Relaxed point defects in Pb3ZrTi2O9 (Pmm2)

Each is one defect in a periodic cell, named by the atoms that it adds and removes. Nearby atoms may have rearranged, and its site needn't be the most stable one. Unless it was free, the lattice is the bulk crystal's, which may come from another functional.

Cr in place of one Ti atom (CrO54Pb18Ti11Zr6, charge -1, atomic moments summing to 2.7 μB), loosely relaxed in r2SCAN:
90
Lattice="3.966 0 -8.7339 7.932 0 8.7339 0 -11.7906 4.3669" pbc="T T T"
O 3.955 -1.936 -5.928
O 5.952 -0.045 -5.9
O 3.972 -5.828 -5.836
Pb 3.951 -3.838 -4.363
Pb 3.962 -0.02 -4.385
Pb 4.011 -11.781 -4.3
Pb 4.164 -8.14 -4.172
O 5.96 -5.981 -3.859
O 5.94 -1.908 -3.701
Zr 1.97 -5.889 -1.92
Zr 5.954 -5.892 -1.894
Ti 1.981 -1.924 -1.936
Ti 5.936 -1.903 -1.941
Cr 5.956 -9.87 -1.729
O 3.926 -9.852 -1.554
O 5.948 -7.931 -1.507
O 3.955 -5.875 -1.495
O 7.945 -5.875 -1.468
O 1.981 -3.808 -1.509
O 5.948 -3.801 -1.529
O 3.961 -1.906 -1.53
O 7.926 -1.901 -1.533
Pb 3.957 -7.913 0.006
Pb 7.942 -7.919 0.02
Pb 3.962 -3.843 0.042
Pb 7.93 -3.815 0.033
O 2.013 -5.907 0.515
O 5.92 -5.877 0.501
O 9.931 -5.913 0.511
O 1.965 -9.878 0.635
O 5.941 -9.889 0.559
O 5.949 -1.918 0.649
O 9.91 -1.932 0.648
O 1.997 -1.93 0.654
Ti 5.94 -9.873 2.349
Ti 1.987 -9.896 2.388
Ti 9.932 -9.869 2.44
Ti 1.988 -1.911 2.423
Ti 5.962 -1.926 2.414
Ti 9.897 -1.924 2.413
Zr 1.985 -5.909 2.484
Zr 5.927 -5.925 2.469
Zr 9.933 -5.931 2.481
O 5.929 -11.773 2.845
O 3.964 -9.873 2.792
O 7.914 -9.904 2.789
O 1.988 -8 2.845
O 5.995 -8.001 2.763
O 9.863 -7.991 2.828
O 5.956 -3.809 2.833
O 9.904 -3.811 2.829
O 3.977 -1.934 2.822
O 7.929 -1.906 2.79
O 9.908 -0.008 2.846
O 1.983 -11.784 2.872
O 9.927 -11.785 2.889
O 7.928 -5.864 2.862
O 3.964 -5.816 2.902
O 1.984 -3.818 2.871
O 5.951 -0.004 2.855
Pb 3.929 -11.776 4.416
Pb 7.92 -11.773 4.376
Pb 7.913 -7.978 4.367
Pb 7.937 -3.913 4.392
Pb 3.976 -3.837 4.376
Pb 3.981 -0.016 4.37
Pb 7.92 -0.005 4.38
Pb 3.788 -8.144 4.552
O 6.022 -5.845 4.86
O 9.839 -5.816 4.861
O 5.932 -9.862 5.027
O 9.915 -9.87 5.02
O 5.948 -1.899 5.048
O 9.926 -1.921 5.04
O 2.007 -9.728 5.096
Ti 5.941 -9.873 6.793
Ti 9.927 -9.875 6.788
Zr 5.957 -5.882 6.819
Ti 5.956 -1.897 6.809
O 7.929 -9.878 7.2
O 4.012 -9.848 7.21
O 5.98 -7.959 7.204
O 9.887 -7.96 7.19
O 5.951 -3.801 7.225
O 7.938 -1.905 7.215
O 7.931 -5.856 7.292
Pb 7.917 -7.958 8.754
Pb 7.919 -3.836 8.784
O 5.998 -9.871 9.412
O 7.948 -9.873 11.579

Cr in place of one Ti atom (CrO54Pb18Ti11Zr6, charge +1, atomic moments summing to 0.9 μB), loosely relaxed in r2SCAN:
90
Lattice="3.966 0 -8.7339 7.932 0 8.7339 0 -11.7906 4.3669" pbc="T T T"
O 3.972 -1.902 -5.895
O 3.963 -5.911 -5.823
Pb 3.896 -7.91 -4.337
Pb 3.97 -3.821 -4.329
O 5.961 -5.891 -3.858
O 5.95 -1.918 -3.711
Cr 5.949 -9.88 -1.933
Zr 1.993 -5.893 -1.901
Zr 5.95 -5.914 -1.896
Ti 1.977 -1.9 -1.939
Ti 5.953 -1.92 -1.948
O 5.954 -11.709 -1.487
O 4.099 -9.874 -1.508
O 5.957 -8.059 -1.524
O 3.973 -5.907 -1.451
O 7.927 -5.896 -1.45
O 1.977 -3.811 -1.516
O 5.945 -3.827 -1.527
O 3.965 -1.919 -1.537
O 7.932 -1.928 -1.547
O 5.945 -0.011 -1.488
O 9.915 -0.003 -1.502
Pb 3.984 -11.768 0.042
Pb 7.917 -11.765 0.047
Pb 3.974 -7.956 0.047
Pb 3.963 -3.817 0.025
Pb 7.922 -3.823 0.022
Pb 3.994 -0.024 0.015
Pb 11.856 -0.013 0.018
Pb 7.914 -7.974 0.053
O 1.939 -5.938 0.505
O 5.96 -5.945 0.493
O 9.963 -5.916 0.499
O 2.013 -9.859 0.603
O 5.966 -9.86 0.705
O 1.986 -1.906 0.685
O 5.93 -1.922 0.669
O 9.937 -1.908 0.67
Ti 1.985 -9.87 2.365
Ti 9.925 -9.874 2.411
Ti 1.982 -1.904 2.442
Ti 5.932 -1.905 2.432
Ti 9.926 -1.899 2.434
Ti 5.948 -9.874 2.457
Zr 1.977 -5.909 2.467
Zr 5.956 -5.888 2.453
Zr 9.911 -5.877 2.461
O 3.949 -9.875 2.83
O 7.939 -9.87 2.849
O 9.924 -7.977 2.848
O 1.978 -3.807 2.829
O 5.947 -3.809 2.838
O 9.919 -3.803 2.847
O 3.958 -1.904 2.832
O 7.931 -1.9 2.827
O 1.981 -11.773 2.863
O 1.977 -7.998 2.854
O 5.94 -7.972 2.873
O 3.965 -5.906 2.886
O 7.934 -5.901 2.908
Pb 7.937 -11.785 4.398
Pb 4.012 -7.905 4.394
Pb 7.939 -7.943 4.406
Pb 3.957 -3.837 4.397
Pb 7.922 -3.801 4.394
Pb 7.919 -0.008 4.398
O 5.906 -5.914 4.865
O 9.954 -5.937 4.869
O 5.928 -9.87 5.037
O 5.976 -1.93 5.026
O 9.896 -1.918 5.035
O 9.947 -9.867 5.054
O 1.985 -9.893 5.197
Ti 5.965 -9.87 6.793
Ti 9.885 -9.869 6.812
Zr 5.938 -5.899 6.829
Ti 5.947 -1.92 6.787
O 7.93 -9.873 7.14
O 5.925 -11.776 7.236
O 9.939 -11.777 7.241
O 3.855 -9.876 7.219
O 5.913 -7.991 7.208
O 9.952 -7.988 7.211
O 7.932 -5.936 7.235
O 5.955 -3.816 7.215
O 7.93 -1.909 7.202
Pb 7.92 -7.875 8.782
Pb 7.929 -3.823 8.771
O 5.927 -9.868 9.384
O 7.938 -9.879 11.537

Mn in place of one Zr atom (MnO54Pb18Ti12Zr5, charge +3, atomic moments summing to 1.9 μB), loosely relaxed in r2SCAN:
90
Lattice="3.966 0 -8.7339 7.932 0 8.7339 0 -11.7906 4.3669" pbc="T T T"
Pb 3.967 -0.014 -8.722
O 3.976 -1.918 -5.876
O 4.008 -5.897 -5.824
Pb 3.95 -7.97 -4.328
Pb 3.957 -3.815 -4.329
O 2.014 -1.921 -3.703
O 5.972 -1.937 -3.701
O 5.959 -5.884 -3.47
Ti 5.956 -9.859 -1.942
Zr 2.024 -5.894 -1.892
Ti 2.004 -1.925 -1.937
Ti 5.956 -1.941 -1.94
Mn 5.948 -5.893 -1.809
O 5.952 -11.769 -1.526
O 3.99 -9.849 -1.541
O 5.952 -7.836 -1.547
O 4.156 -5.898 -1.489
O 7.747 -5.894 -1.458
O 5.952 -3.952 -1.542
O 2.015 -3.822 -1.537
O 3.99 -1.942 -1.539
O 7.912 -1.941 -1.52
O 1.993 -0.007 -1.502
O 5.95 -0.024 -1.537
O 9.903 -0.008 -1.496
Pb 3.962 -11.776 0.011
Pb 7.931 -11.781 0.007
Pb 4.074 -7.927 -0.006
Pb 7.841 -7.91 0.016
Pb 4.066 -3.861 -0.001
Pb 7.842 -3.877 0.017
Pb 3.966 -0.012 0.007
Pb 7.93 -0.005 0.012
O 2.093 -5.896 0.419
O 9.854 -5.898 0.49
O 5.928 -5.898 0.559
O 1.962 -9.869 0.671
O 5.951 -9.811 0.656
O 5.945 -1.974 0.661
O 1.963 -1.934 0.67
O 9.958 -1.92 0.67
Zr 1.998 -5.897 2.348
Ti 1.983 -9.865 2.434
Ti 5.953 -9.873 2.429
Ti 9.919 -9.875 2.43
Ti 1.982 -1.926 2.431
Ti 5.95 -1.922 2.435
Ti 9.919 -1.914 2.434
Zr 5.924 -5.895 2.54
Zr 9.927 -5.893 2.467
O 3.967 -9.877 2.841
O 7.929 -9.875 2.83
O 3.96 -1.92 2.845
O 7.933 -1.916 2.829
O 1.986 -7.955 2.869
O 5.933 -7.987 2.876
O 9.929 -7.978 2.856
O 7.935 -5.895 2.932
O 1.983 -3.839 2.867
O 5.933 -3.808 2.883
O 9.933 -3.813 2.862
O 3.917 -5.898 2.996
Pb 3.958 -8.002 4.43
Pb 7.946 -7.961 4.407
Pb 3.954 -3.796 4.429
Pb 7.942 -3.824 4.409
O 5.927 -5.902 4.903
O 9.974 -5.905 4.878
O 2.008 -9.865 5.033
O 5.922 -9.874 5.031
O 9.938 -9.863 5.029
O 5.917 -1.92 5.039
Ti 5.926 -9.871 6.797
Ti 9.936 -9.861 6.794
Ti 5.929 -1.921 6.804
Zr 5.906 -5.896 6.861
O 5.934 -11.789 7.221
O 9.927 -11.782 7.233
O 7.93 -9.856 7.19
O 3.948 -9.849 7.207
O 5.916 -7.973 7.218
O 9.948 -7.971 7.199
O 7.933 -5.897 7.192
O 5.913 -3.822 7.222
O 7.929 -1.941 7.188
Pb 7.932 -11.774 8.746
Pb 7.906 -8.004 8.723
Pb 7.909 -3.782 8.73
O 5.99 -9.876 9.398
O 7.936 -9.876 11.583

Mn in place of one Zr atom (MnO54Pb18Ti12Zr5, charge -1, atomic moments summing to 3.8 μB), loosely relaxed in r2SCAN:
90
Lattice="3.966 0 -8.7339 7.932 0 8.7339 0 -11.7906 4.3669" pbc="T T T"
O 3.987 -5.896 -5.856
O 3.972 -1.933 -5.875
O 5.948 -0.018 -5.851
Pb 3.964 -11.779 -4.325
Pb 4.05 -7.86 -4.26
Pb 4.025 -3.906 -4.272
Pb 3.966 -0.007 -4.328
Pb 7.929 -0.009 -4.322
O 5.984 -5.934 -3.704
O 5.959 -1.94 -3.709
Ti 5.957 -9.882 -1.937
Zr 2.025 -5.896 -1.918
Ti 1.994 -1.913 -1.935
Ti 5.954 -1.906 -1.938
Mn 5.956 -5.899 -1.828
O 4.071 -5.903 -1.606
O 7.84 -5.896 -1.573
O 3.962 -9.902 -1.548
O 5.957 -8.049 -1.468
O 1.996 -3.816 -1.543
O 5.955 -3.746 -1.478
O 3.958 -1.889 -1.548
O 7.944 -1.887 -1.548
Pb 4.054 -7.932 -0.026
Pb 7.856 -7.918 -0.006
Pb 4.059 -3.857 -0.031
Pb 7.852 -3.876 -0.012
O 2.056 -5.897 0.432
O 5.947 -5.891 0.473
O 9.867 -5.897 0.481
O 1.971 -9.862 0.69
O 5.938 -9.888 0.697
O 1.969 -1.933 0.692
O 5.927 -1.916 0.699
O 9.964 -1.935 0.684
Ti 1.987 -9.867 2.449
Ti 9.944 -9.854 2.448
Zr 1.989 -5.894 2.365
Ti 9.935 -1.933 2.445
Ti 5.923 -9.86 2.459
Zr 5.942 -5.897 2.468
Zr 9.911 -5.896 2.451
Ti 1.987 -1.925 2.451
Ti 5.928 -1.931 2.46
O 3.957 -9.871 2.843
O 5.964 -7.963 2.839
O 7.936 -1.932 2.847
O 1.968 -11.784 2.876
O 5.944 -11.78 2.895
O 9.936 -11.785 2.877
O 7.938 -9.877 2.854
O 9.907 -7.961 2.857
O 1.987 -7.94 2.87
O 3.946 -5.895 2.91
O 7.928 -5.889 2.897
O 1.983 -3.851 2.878
O 5.949 -3.829 2.851
O 9.92 -3.828 2.863
O 3.96 -1.923 2.855
O 5.957 -0.005 2.889
O 9.912 -0.008 2.876
Pb 3.969 -11.778 4.406
Pb 7.931 -11.775 4.405
Pb 7.931 -7.983 4.396
Pb 7.933 -3.811 4.399
Pb 7.936 -0.007 4.406
Pb 3.839 -7.845 4.506
Pb 3.862 -3.924 4.489
O 5.913 -5.897 4.862
O 9.958 -5.897 4.853
O 5.969 -9.889 5.043
O 9.905 -9.885 5.038
O 1.995 -9.838 5.025
O 5.968 -1.913 5.042
O 9.905 -1.915 5.041
Ti 5.938 -9.887 6.8
Ti 9.929 -9.882 6.795
Zr 5.914 -5.896 6.825
Ti 5.938 -1.904 6.8
O 3.977 -9.907 7.193
O 7.934 -9.864 7.207
O 5.937 -7.977 7.207
O 9.932 -7.978 7.19
O 7.934 -5.899 7.219
O 5.939 -3.816 7.207
O 7.934 -1.93 7.212
Pb 7.914 -7.985 8.73
Pb 7.911 -3.803 8.735
O 5.991 -9.855 9.42
O 7.941 -9.852 11.585

Mn in place of one Zr atom (MnO54Pb18Ti12Zr5, atomic moments summing to 2.9 μB), loosely relaxed in r2SCAN:
90
Lattice="3.966 0 -8.7339 7.932 0 8.7339 0 -11.7906 4.3669" pbc="T T T"
Pb 3.964 -0.004 -8.695
O 3.981 -1.921 -5.875
O 4.002 -5.9 -5.826
Pb 4.013 -7.9 -4.268
Pb 4.013 -3.883 -4.273
O 5.966 -1.961 -3.682
O 5.97 -5.899 -3.532
Ti 5.958 -9.839 -1.92
Zr 2.019 -5.895 -1.925
Ti 5.956 -1.95 -1.924
Ti 1.993 -1.917 -1.937
Mn 5.953 -5.897 -1.758
O 4.079 -5.899 -1.552
O 5.951 -11.772 -1.509
O 3.984 -9.847 -1.544
O 5.955 -7.857 -1.526
O 7.829 -5.896 -1.517
O 5.953 -3.937 -1.531
O 1.993 -3.821 -1.542
O 3.982 -1.946 -1.545
O 7.92 -1.944 -1.535
O 1.994 -0.001 -1.492
O 5.946 -0.022 -1.526
O 9.909 -0.005 -1.492
Pb 3.967 -11.78 0.028
Pb 7.931 -11.784 0.026
Pb 4.033 -7.912 -0.005
Pb 7.887 -7.896 0.02
Pb 4.031 -3.873 -0.008
Pb 7.883 -3.894 0.018
Pb 3.973 -0.005 0.021
Pb 7.925 -0.003 0.024
O 2.051 -5.897 0.426
O 5.939 -5.898 0.484
O 9.878 -5.9 0.491
O 1.966 -9.861 0.684
O 5.942 -9.83 0.665
O 5.933 -1.962 0.664
O 1.968 -1.933 0.684
O 9.965 -1.926 0.682
Zr 1.989 -5.894 2.349
Ti 1.984 -9.865 2.44
Ti 5.933 -9.863 2.431
Ti 9.937 -9.864 2.44
Ti 1.986 -1.921 2.439
Ti 5.931 -1.934 2.431
Ti 9.935 -1.926 2.441
Zr 5.934 -5.897 2.489
Zr 9.924 -5.895 2.464
O 3.963 -9.872 2.84
O 7.928 -9.878 2.838
O 5.946 -7.969 2.846
O 3.957 -1.921 2.845
O 7.93 -1.918 2.829
O 9.918 -7.97 2.857
O 1.986 -7.94 2.883
O 3.93 -5.897 2.938
O 7.929 -5.894 2.883
O 1.984 -3.851 2.881
O 5.941 -3.824 2.85
O 9.925 -3.822 2.86
O 5.931 -0.002 2.859
Pb 7.936 -7.981 4.395
Pb 7.935 -3.809 4.394
Pb 3.897 -7.912 4.475
Pb 3.897 -3.879 4.476
O 5.926 -5.897 4.861
O 9.95 -5.901 4.852
O 5.948 -9.883 5.034
O 9.916 -9.876 5.036
O 5.949 -1.918 5.042
O 9.914 -1.915 5.039
O 2.003 -9.827 5.058
Ti 5.936 -9.879 6.792
Ti 9.927 -9.87 6.794
Zr 5.916 -5.896 6.819
Ti 5.938 -1.915 6.799
O 9.932 -11.785 7.239
O 7.93 -9.864 7.19
O 3.956 -9.849 7.2
O 5.941 -7.97 7.203
O 9.926 -7.97 7.192
O 7.933 -5.896 7.215
O 5.941 -3.823 7.211
O 7.932 -1.929 7.196
Pb 7.906 -7.984 8.728
Pb 7.909 -3.807 8.733
Pb 7.931 -11.786 8.762
O 5.991 -9.867 9.414
O 7.942 -9.869 11.584

Mn in place of one Zr atom (MnO54Pb18Ti12Zr5, charge +2, atomic moments summing to 1 μB), loosely relaxed in r2SCAN:
90
Lattice="3.966 0 -8.7339 7.932 0 8.7339 0 -11.7906 4.3669" pbc="T T T"
Pb 3.969 -0.014 -8.712
O 3.976 -1.918 -5.879
O 4.01 -5.898 -5.821
Pb 3.955 -7.97 -4.324
Pb 3.957 -3.815 -4.323
O 2.014 -1.923 -3.703
O 5.968 -1.941 -3.699
O 5.961 -5.886 -3.46
Ti 5.956 -9.858 -1.942
Zr 2.027 -5.894 -1.896
Ti 2.003 -1.924 -1.939
Ti 5.955 -1.942 -1.941
Mn 5.951 -5.895 -1.795
O 5.952 -11.768 -1.527
O 3.991 -9.847 -1.544
O 5.954 -7.836 -1.54
O 4.153 -5.898 -1.49
O 7.753 -5.895 -1.456
O 5.953 -3.952 -1.537
O 2.014 -3.822 -1.54
O 3.99 -1.942 -1.543
O 7.912 -1.942 -1.525
O 1.994 -0.007 -1.504
O 5.95 -0.024 -1.537
O 9.903 -0.008 -1.499
Pb 3.96 -11.778 0.017
Pb 7.93 -11.783 0.016
Pb 4.071 -7.931 0.002
Pb 7.844 -7.913 0.028
Pb 4.064 -3.855 0.003
Pb 7.847 -3.875 0.029
Pb 3.964 -0.013 0.014
Pb 7.931 -0.006 0.018
O 2.067 -5.896 0.412
O 5.929 -5.897 0.548
O 9.875 -5.899 0.49
O 1.964 -9.868 0.672
O 5.95 -9.813 0.659
O 5.944 -1.974 0.663
O 1.965 -1.934 0.672
O 9.953 -1.922 0.67
Zr 1.993 -5.898 2.339
Ti 1.982 -9.865 2.432
Ti 5.953 -9.874 2.43
Ti 9.921 -9.875 2.431
Ti 1.982 -1.927 2.431
Ti 5.95 -1.921 2.435
Ti 9.919 -1.914 2.433
Zr 5.926 -5.897 2.528
Zr 9.93 -5.893 2.467
O 3.967 -9.875 2.84
O 7.929 -9.874 2.829
O 3.959 -1.921 2.844
O 7.932 -1.918 2.826
O 1.987 -7.952 2.867
O 5.932 -7.984 2.875
O 9.93 -7.976 2.859
O 7.936 -5.895 2.921
O 1.983 -3.842 2.865
O 5.932 -3.811 2.88
O 9.935 -3.815 2.863
O 3.917 -5.896 2.98
Pb 3.956 -7.997 4.431
Pb 7.944 -7.956 4.41
Pb 3.953 -3.801 4.433
Pb 7.942 -3.831 4.411
O 5.92 -5.897 4.898
O 9.972 -5.905 4.876
O 2.007 -9.859 5.036
O 5.923 -9.872 5.031
O 9.935 -9.861 5.029
O 5.92 -1.924 5.039
Ti 5.927 -9.871 6.795
Ti 9.934 -9.861 6.793
Ti 5.93 -1.921 6.802
Zr 5.906 -5.895 6.856
O 5.933 -11.789 7.221
O 9.928 -11.782 7.231
O 7.93 -9.855 7.185
O 3.949 -9.847 7.203
O 5.918 -7.97 7.216
O 9.947 -7.97 7.195
O 7.933 -5.896 7.178
O 5.915 -3.824 7.22
O 7.93 -1.941 7.184
Pb 7.907 -8.002 8.729
Pb 7.911 -3.788 8.731
Pb 7.934 -11.773 8.754
O 5.987 -9.873 9.401
O 7.937 -9.875 11.581

Mn in place of one Zr atom (MnO108Pb36Ti24Zr11, charge +1, atomic moments summing to 2 μB), loosely relaxed in r2SCAN:
180
Lattice="0 11.7906 -8.7339 0 -11.7906 -8.7339 -11.8981 0 -8.7339" pbc="T T T"
O -11.878 1.94 -23.356
O -9.914 0.025 -23.344
Pb -11.891 0.008 -21.798
Pb -7.94 0.008 -21.8
Pb -11.833 3.863 -21.781
O -9.916 1.949 -21.164
O -9.915 -1.936 -21.148
Zr -9.915 -5.895 -19.477
Ti -9.916 -1.932 -19.388
Ti -5.952 -1.919 -19.392
Ti -9.915 1.911 -19.395
Ti -5.947 1.914 -19.4
Zr -9.916 5.895 -19.35
O -5.971 -3.818 -18.958
O -11.892 -1.931 -18.982
O -7.938 -1.932 -18.981
O -9.914 -0.011 -18.969
O -5.952 -0.004 -18.957
O -7.932 1.914 -19.004
O -9.915 3.81 -18.986
O -5.941 3.813 -18.979
O -11.846 -5.896 -18.852
O -7.983 -5.895 -18.852
O -9.913 -3.848 -18.943
Pb -7.932 -3.816 -17.395
Pb -3.975 -3.846 -17.421
Pb -7.932 0.001 -17.428
Pb -3.967 0 -17.435
Pb -0.001 0.001 -17.426
Pb -7.925 3.831 -17.429
Pb -3.959 3.845 -17.42
O -9.914 5.895 -16.992
O -5.921 5.896 -16.961
O -5.98 -5.893 -16.924
O -9.914 -9.83 -16.773
O -9.912 -1.962 -16.773
O -5.969 -1.937 -16.777
O -1.989 -1.918 -16.791
O -9.915 1.908 -16.806
O -5.941 1.918 -16.791
O -1.961 1.939 -16.776
O -9.915 9.882 -16.805
O -9.911 -5.895 -16.522
Ti -9.915 -9.835 -15.017
Zr -6.017 -5.895 -14.967
Ti -9.914 -1.955 -15.017
Ti -5.962 -1.922 -15.015
Ti -1.992 -1.906 -15.032
Ti -9.915 1.903 -15.045
Ti -5.94 1.908 -15.032
Ti -1.969 1.924 -15.014
Zr -9.915 5.895 -15.027
Zr -5.925 5.895 -14.999
Ti -9.915 9.888 -15.045
Mn -9.915 -5.895 -14.832
O -7.952 -9.852 -14.621
O -5.986 -7.969 -14.599
O -9.913 -7.849 -14.609
O -11.73 -5.897 -14.57
O -8.098 -5.894 -14.568
O -4.016 -5.896 -14.577
O -9.915 -3.941 -14.609
O -5.985 -3.821 -14.598
O -1.992 -3.81 -14.613
O -11.877 -1.939 -14.622
O -7.952 -1.939 -14.621
O -3.975 -1.925 -14.631
O -0.001 -1.914 -14.641
O -9.915 -0.025 -14.61
O -5.956 -0.004 -14.59
O -1.976 0.005 -14.59
O -7.931 1.914 -14.642
O -3.957 1.926 -14.63
O -9.915 3.805 -14.643
O -5.939 3.811 -14.613
O -1.946 3.821 -14.597
O -7.921 5.895 -14.599
O -3.916 5.895 -14.578
O -9.915 7.986 -14.643
O -5.939 7.98 -14.612
O -7.93 9.876 -14.642
Pb -3.984 -7.961 -13.062
Pb -7.993 -7.926 -13.05
Pb -3.983 -3.829 -13.062
Pb -0.02 -3.813 -13.094
Pb -11.89 -0.007 -13.065
Pb -7.94 -0.007 -13.066
Pb -3.966 0 -13.054
Pb -7.915 3.815 -13.095
Pb -3.952 3.828 -13.062
Pb -7.915 7.976 -13.095
Pb -3.951 7.963 -13.062
Pb -11.834 -3.861 -13.049
Pb -7.993 -3.863 -13.049
O -9.913 5.895 -12.659
O -9.916 -5.896 -12.606
O -6.018 -5.895 -12.604
O -1.969 -5.896 -12.58
O -5.962 5.896 -12.581
O -1.913 5.895 -12.605
O -5.937 -9.877 -12.425
O -9.917 -1.949 -12.431
O -5.938 -1.914 -12.427
O -1.976 -1.933 -12.421
O -9.916 1.936 -12.414
O -5.955 1.933 -12.422
O -1.993 1.913 -12.427
O -5.955 9.858 -12.42
Ti -1.98 -9.872 -10.658
Ti -9.916 -1.911 -10.661
Ti -5.946 -1.914 -10.668
Ti -1.98 -1.918 -10.659
Ti -9.915 1.932 -10.655
Ti -5.951 1.919 -10.66
Ti -1.985 1.914 -10.668
Ti -1.985 9.877 -10.666
Zr -5.94 -5.895 -10.635
Zr -1.949 -5.894 -10.62
Zr -5.983 5.895 -10.621
Zr -1.992 5.895 -10.637
O -3.958 -9.869 -10.264
O -9.915 -3.81 -10.252
O -7.932 -1.914 -10.271
O -3.958 -1.922 -10.266
O -3.974 1.921 -10.267
O -0.001 1.913 -10.268
O -3.974 9.869 -10.265
O -1.959 -7.973 -10.222
O -7.925 -5.896 -10.19
O -3.943 -5.896 -10.207
O -5.941 -3.813 -10.246
O -1.96 -3.817 -10.223
O -9.916 0.011 -10.235
O -5.952 0.004 -10.225
O -1.98 -0.004 -10.223
O -11.892 1.932 -10.246
O -7.939 1.93 -10.249
O -9.914 3.847 -10.209
O -5.971 3.817 -10.225
O -1.992 3.813 -10.246
O -3.988 5.895 -10.209
O -0.008 5.895 -10.19
O -1.991 7.978 -10.245
Pb -0.007 -7.972 -8.659
Pb -7.924 -3.83 -8.695
Pb -3.959 -3.842 -8.687
Pb -0.006 -3.816 -8.657
Pb -7.932 0 -8.696
Pb -3.967 0.001 -8.699
Pb -0.002 0 -8.694
Pb -7.933 3.814 -8.659
Pb -3.976 3.844 -8.689
Pb -0.013 3.832 -8.694
Pb -0.011 7.959 -8.695
O -1.945 -5.898 -8.187
O -2.011 5.894 -8.226
O -5.942 -1.92 -8.058
O -1.988 1.919 -8.058
O -1.964 -1.937 -8.042
O -5.967 1.935 -8.042
Ti -5.941 -1.907 -6.298
Ti -1.97 -1.923 -6.281
Ti -5.962 1.922 -6.281
Ti -1.992 1.907 -6.298
Zr -2.008 5.895 -6.265
Zr -1.915 -5.896 -6.23
O -1.945 -3.822 -5.864
O -3.956 -1.926 -5.896
O -5.955 0.004 -5.856
O -1.976 -0.004 -5.856
O -3.976 1.925 -5.896
O -0.002 1.914 -5.908
O -1.993 3.81 -5.879
O -0.011 5.895 -5.865
Pb -0.02 3.814 -4.361
Pb -3.966 0 -4.321
O -1.993 -1.913 -3.691
O -1.976 1.932 -3.686
O -0.001 -1.914 -1.534
O -1.98 0.005 -1.488
